Relaxed structures: Fd-3m Bi2Ir2O7(111) on P63/mmc Li3P(0001)

1 cell of Bi2Ir2O7(111) on 3 of Li3P(0001), with [1-10] along [1-100]; the film is strained by +0.3% and +0.3% in the plane and −0.1% along its normal. The learned potential PET-MAD placed the film on the substrate, for up to three pairs of terminations. DFT then relaxed up to 6 Å on each side of the interface, with the rest of the substrate held and the rest of the film rigid, and the same atoms of each slab alone.

The interface (8 Bi, 8 Ir, 54 Li, 28 O and 18 P atoms), relaxed in r2SCAN+rVV10:
116
Lattice="0 7.3111 0 -6.3316 -3.6555 0 0 0 48" pbc="T T F"
Li -4.22 -2.435 7.374
Li -6.33 1.22 7.374
Li -2.109 1.22 7.374
P -2.111 -1.218 8.508
P -4.222 2.437 8.508
P -0.001 2.437 8.508
Li -4.221 0 8.621
Li 0 0 8.621
Li -2.111 3.655 8.621
Li -4.223 -2.437 9.797
Li -2.112 1.218 9.797
Li -0.002 4.874 9.797
Li -2.113 -1.218 11.033
Li -4.223 2.437 11.033
Li -0.002 2.437 11.033
P -4.221 -2.437 12.271
Li -4.221 0 12.271
Li 0 0 12.271
P -2.11 1.219 12.271
Li -2.11 3.656 12.271
P 0 4.874 12.271
Li -2.11 -1.218 13.522
Li -4.221 2.437 13.522
Li 0 2.437 13.522
Li -4.221 -2.437 14.787
Li -2.11 1.219 14.787
Li 0 4.874 14.787
P -2.11 -1.218 16.038
Li -4.221 0 16.038
Li 0 0 16.038
P -4.221 2.437 16.038
P 0 2.437 16.038
Li -2.11 3.656 16.038
Li -4.221 -2.437 17.289
Li -2.11 1.219 17.289
Li 0 4.874 17.289
Li -2.11 -1.218 18.554
Li -4.221 2.437 18.554
Li 0 2.437 18.554
P -4.221 -2.437 19.805
Li -4.221 0 19.805
Li 0 0 19.805
P -2.11 1.219 19.805
Li -2.11 3.656 19.805
P 0 4.874 19.805
Li -2.11 -1.218 21.056
Li -4.221 2.437 21.056
Li 0 2.437 21.056
Li -4.221 -2.437 22.321
Li -2.11 1.219 22.321
Li 0 4.874 22.321
P -6.323 -1.214 23.564
Li -4.224 0.002 23.584
Li -0.007 0.005 23.552
P -4.237 2.447 23.566
Li -2.117 3.651 23.585
P -2.12 6.081 23.616
Li -2.079 1.2 24.735
Li -4.247 -2.45 24.816
Li -0.011 4.929 24.78
Li -4.202 1.917 26.049
Li -0.433 2.739 26.042
Li -1.736 -0.993 26.213
P -2.1 1.341 27.133
P -6.236 1.17 27.337
Li -3.943 -0.021 28.264
Li -2.069 3.746 28.32
Li -0.599 -0.275 28.423
Li -0.142 2.441 28.545
Li -4.251 2.303 28.571
P -4.252 -2.408 29.219
Li -2.125 1.24 29.558
O -3.924 1.237 30.116
O -1.218 2.823 30.116
O -1.216 -0.319 30.202
Bi -0.045 4.915 30.604
Ir -6.207 -2.419 30.801
Ir -3.244 -0.698 30.798
Ir -3.243 3.192 30.786
O -5.107 -0.894 31.422
O -5.109 3.372 31.429
O -2.474 4.903 31.422
O -2.969 -0.217 32.792
O -0.43 1.234 32.794
O -2.952 2.714 32.784
O -0.019 4.891 32.779
Bi -5.273 -0.558 33.761
Ir -2.125 1.242 33.788
Bi -5.325 3.066 33.779
Bi -2.106 4.867 33.775
O -4.233 -2.412 34.417
O -1.247 -0.239 34.794
O -3.849 1.23 34.789
O -1.277 2.741 34.792
O -5.483 -0.264 36.261
O -5.478 2.743 36.267
O -1.749 4.897 36.262
Ir -1.07 -0.585 36.749
Ir -4.234 1.239 36.747
Ir -1.074 3.065 36.748
Bi -4.237 -2.413 36.835
O -2.989 -0.263 37.251
O -0.392 1.245 37.251
O -2.997 2.737 37.252
O -4.625 1.277 38.685
O -0.849 3.387 38.687
O -0.903 6.371 38.687
O -4.234 -2.418 39.015
Ir -0.011 4.894 39.739
Bi -2.947 -0.672 39.806
Bi -0.064 1.477 39.798
Bi -3.364 2.903 39.798
O -5.534 -0.259 40.644
O -2.125 1.237 40.592
O -5.454 2.693 40.645
O -1.715 4.937 40.649

The strained slab of Fd-3m Bi2Ir2O7(111) alone (8 Bi, 8 Ir and 28 O atoms), relaxed in r2SCAN+rVV10:
44
Lattice="0 7.3111 0 -6.3316 -3.6555 0 0 0 24" pbc="T T F"
O -1.268 -0.23 6.944
O -1.271 2.732 6.943
O -3.828 1.245 6.954
Bi -0.029 4.918 7.108
Ir -3.144 -0.524 7.435
Ir -0.084 1.254 7.434
Ir -3.147 3.015 7.432
O -5.125 -0.859 7.822
O -5.132 3.356 7.817
O -2.447 4.899 7.84
O -0.02 4.903 9.201
O -3.013 -0.3 9.344
O -0.345 1.249 9.343
O -3.014 2.79 9.342
Bi -5.301 -0.559 10.259
Ir -2.126 1.245 10.265
Bi -5.308 3.057 10.267
Bi -2.103 4.897 10.269
O -4.236 -2.405 10.906
O -1.25 -0.25 11.262
O -3.862 1.236 11.259
O -1.272 2.751 11.262
O -5.485 -0.26 12.742
O -5.48 2.747 12.748
O -1.752 4.902 12.743
Ir -1.073 -0.581 13.229
Ir -4.236 1.244 13.227
Ir -1.076 3.07 13.228
Bi -4.239 -2.408 13.315
O -2.992 -0.258 13.731
O -0.394 1.249 13.731
O -3 2.741 13.732
O -4.627 1.281 15.165
O -0.851 3.391 15.167
O -0.906 6.375 15.167
O -4.237 -2.414 15.495
Ir -0.014 4.898 16.219
Bi -2.949 -0.668 16.287
Bi -0.067 1.481 16.278
Bi -3.366 2.907 16.278
O -5.536 -0.254 17.125
O -2.127 1.241 17.072
O -5.457 2.698 17.125
O -1.717 4.941 17.129

The interface (8 Bi, 8 Ir, 54 Li, 28 O and 18 P atoms), relaxed in r2SCAN+rVV10:
116
Lattice="0 7.3111 0 -6.3316 -3.6555 0 0 0 48" pbc="T T F"
Li -4.22 -2.435 7.35
Li -6.33 1.22 7.35
Li -2.109 1.22 7.35
P -2.111 -1.218 8.484
P -4.222 2.437 8.484
P -0.001 2.437 8.484
Li -4.221 0 8.597
Li 0 0 8.597
Li -2.111 3.655 8.597
Li -4.223 -2.437 9.773
Li -2.112 1.218 9.773
Li -0.002 4.874 9.773
Li -2.113 -1.218 11.009
Li -4.223 2.437 11.009
Li -0.002 2.437 11.009
P -4.221 -2.437 12.247
Li -4.221 0 12.247
Li 0 0 12.247
P -2.11 1.219 12.247
Li -2.11 3.656 12.247
P 0 4.874 12.247
Li -2.11 -1.218 13.498
Li -4.221 2.437 13.498
Li 0 2.437 13.498
Li -4.221 -2.437 14.763
Li -2.11 1.219 14.763
Li 0 4.874 14.763
P -2.11 -1.218 16.014
Li -4.221 0 16.014
Li 0 0 16.014
P -4.221 2.437 16.014
P 0 2.437 16.014
Li -2.11 3.656 16.014
Li -4.221 -2.437 17.265
Li -2.11 1.219 17.265
Li 0 4.874 17.265
Li -2.11 -1.218 18.529
Li -4.221 2.437 18.529
Li 0 2.437 18.529
P -4.221 -2.437 19.781
Li -4.221 0 19.781
Li 0 0 19.781
P -2.11 1.219 19.781
Li -2.11 3.656 19.781
P 0 4.874 19.781
Li -2.11 -1.218 21.032
Li -4.221 2.437 21.032
Li 0 2.437 21.032
Li -4.221 -2.437 22.296
Li -2.11 1.219 22.296
Li 0 4.874 22.296
Li -2.111 3.656 23.416
P -4.217 2.441 23.538
P -0.006 2.436 23.533
P -2.108 6.086 23.537
Li -4.223 -0.001 23.559
Li 0 -0.001 23.638
Li -2.176 1.276 24.775
Li -0.02 4.785 24.773
Li -4.135 4.896 24.776
Li -6.243 -1.458 26.143
Li -1.937 -1.029 26.159
Li -4.463 2.47 26.164
Li -2.125 3.653 26.585
P -2.062 1.265 27.244
P -4.212 4.817 27.245
P -0.066 4.867 27.236
Li -4.222 0.003 27.48
Li -0.009 7.281 28.325
Li -0.51 2.875 28.723
Li -3.502 2.682 28.781
Li -2.24 5.337 28.751
O -0.008 7.223 30.292
O -2.997 2.062 30.446
O -0.4 3.556 30.429
O -2.986 5.031 30.413
Bi -5.077 -2.093 31.301
Bi -2.08 0.172 31.323
Bi -5.537 1.636 31.304
Ir -2.123 3.556 31.433
O -4.229 -0.092 32.104
O -1.276 2.029 32.396
O -3.868 3.596 32.395
O -1.224 5.054 32.391
O -5.471 -2.252 33.825
O -1.743 -0.095 33.821
O -5.48 2.053 33.819
Bi -4.247 -0.103 34.288
Ir -1.066 1.727 34.335
Ir -4.235 3.561 34.333
Ir -1.063 5.386 34.332
O -2.987 2.056 34.82
O -0.384 3.561 34.808
O -2.99 5.06 34.814
O -0.884 1.417 36.304
O -4.593 3.555 36.304
O -0.887 5.7 36.303
O -4.24 -0.102 36.683
Bi -3.162 1.764 37.287
Bi -0.054 3.556 37.317
Bi -3.158 5.352 37.302
Ir -0.011 7.213 37.314
O -5.454 -2.221 38.252
O -1.778 -0.096 38.257
O -5.456 2.028 38.257
O -2.135 3.549 38.395
O -3.334 -1.66 39.795
O -6.028 -0.098 39.773
O -3.333 1.469 39.814
Ir -5.326 -1.975 40.167
Ir -2.048 -0.1 40.177
Ir -5.332 1.784 40.175
Bi -2.191 3.531 40.493
O -0.862 1.377 40.674
O -4.641 3.56 40.672
O -0.863 5.741 40.678

The strained slab of Fd-3m Bi2Ir2O7(111) alone (8 Bi, 8 Ir and 28 O atoms), relaxed in r2SCAN+rVV10:
44
Lattice="0 7.3111 0 -6.3316 -3.6555 0 0 0 24" pbc="T T F"
O -2.925 2.069 6.878
O -0.435 3.604 6.875
O -3.006 4.997 6.879
O -0.017 7.209 7.005
Bi -5.095 -2.089 7.74
Bi -2.082 0.144 7.746
Bi -5.527 1.634 7.735
Ir -2.124 3.554 7.815
O -4.238 -0.102 8.593
O -1.275 2.035 8.831
O -3.863 3.585 8.831
O -1.228 5.046 8.833
O -5.471 -2.256 10.26
O -1.743 -0.095 10.264
O -5.481 2.052 10.263
Bi -4.244 -0.102 10.723
Ir -1.063 1.726 10.77
Ir -4.235 3.556 10.769
Ir -1.065 5.386 10.771
O -0.393 3.561 11.248
O -2.98 2.062 11.266
O -2.988 5.05 11.255
O -0.885 1.415 12.746
O -4.593 3.553 12.746
O -0.888 5.698 12.745
O -4.241 -0.105 13.125
Bi -3.163 1.762 13.729
Bi -3.159 5.349 13.744
Bi -0.054 3.553 13.759
Ir -0.012 7.211 13.756
O -5.454 -2.224 14.694
O -1.779 -0.099 14.699
O -5.457 2.026 14.699
O -2.136 3.547 14.837
O -3.335 -1.663 16.237
O -6.028 -0.1 16.215
O -3.334 1.466 16.256
Ir -5.327 -1.978 16.61
Ir -2.049 -0.103 16.619
Ir -5.333 1.781 16.616
Bi -2.192 3.528 16.935
O -0.863 1.375 17.116
O -4.641 3.557 17.114
O -0.864 5.739 17.12
